Relaxed structures: R-3m Ca2AsI(10-14) on P-4m2 CdZnTe2(001) [zincblende (100)]

2 cells of Ca2AsI(10-14) on 4 of CdZnTe2(001), with [20-2-1] along [010]; the film is strained by +1.3% and −1.1% in the plane and +0.2% along its normal. The learned potential PET-MAD placed the film on the substrate, for up to three pairs of terminations. DFT then relaxed up to 6 Å on each side of the interface, with the rest of the substrate held and the rest of the film rigid, and the same atoms of each slab alone.

The strained slab of R-3m Ca2AsI(10-14) alone (12 As, 24 Ca and 12 I atoms), relaxed in r2SCAN+rVV10:
48
Lattice="0 8.861 0 -8.861 0 0 0 0 28.8" pbc="T T F"
I -6.662 4.407 6.529
I -2.233 4.409 6.53
As -6.66 0.046 6.591
As -2.226 0.051 6.591
Ca -4.444 1.833 6.568
Ca -0.009 1.834 6.568
Ca -4.442 7.02 6.835
Ca -0.015 7.02 6.835
Ca -6.658 8.649 9.494
Ca -2.228 8.65 9.495
As -4.443 6.764 9.715
As -0.013 6.765 9.715
I -4.445 2.34 9.766
I -0.013 2.34 9.766
Ca -6.658 4.879 9.912
Ca -2.227 4.878 9.912
Ca -4.443 6.536 12.599
Ca -0.013 6.536 12.599
I -6.659 0.223 12.829
I -2.228 0.223 12.829
As -6.659 4.654 12.829
As -2.228 4.654 12.829
Ca -4.443 2.772 13.059
Ca -0.013 2.772 13.059
Ca -6.659 4.427 15.732
Ca -2.228 4.427 15.732
As -4.443 2.545 15.962
As -0.013 2.545 15.962
I -4.443 6.975 15.962
I -0.013 6.975 15.962
Ca -6.659 0.662 16.192
Ca -2.228 0.662 16.192
Ca -4.443 2.327 18.876
Ca -0.013 2.327 18.876
I -6.659 4.865 19.03
I -2.228 4.865 19.03
As -6.661 0.439 19.076
As -2.231 0.439 19.076
Ca -4.449 7.412 19.3
Ca -0.018 7.412 19.3
Ca -6.666 0.193 21.957
Ca -2.235 0.193 21.957
Ca -6.663 5.381 22.233
Ca -2.233 5.381 22.233
As -4.448 7.165 22.207
As -0.017 7.165 22.207
I -4.444 2.804 22.271
I -0.013 2.804 22.271
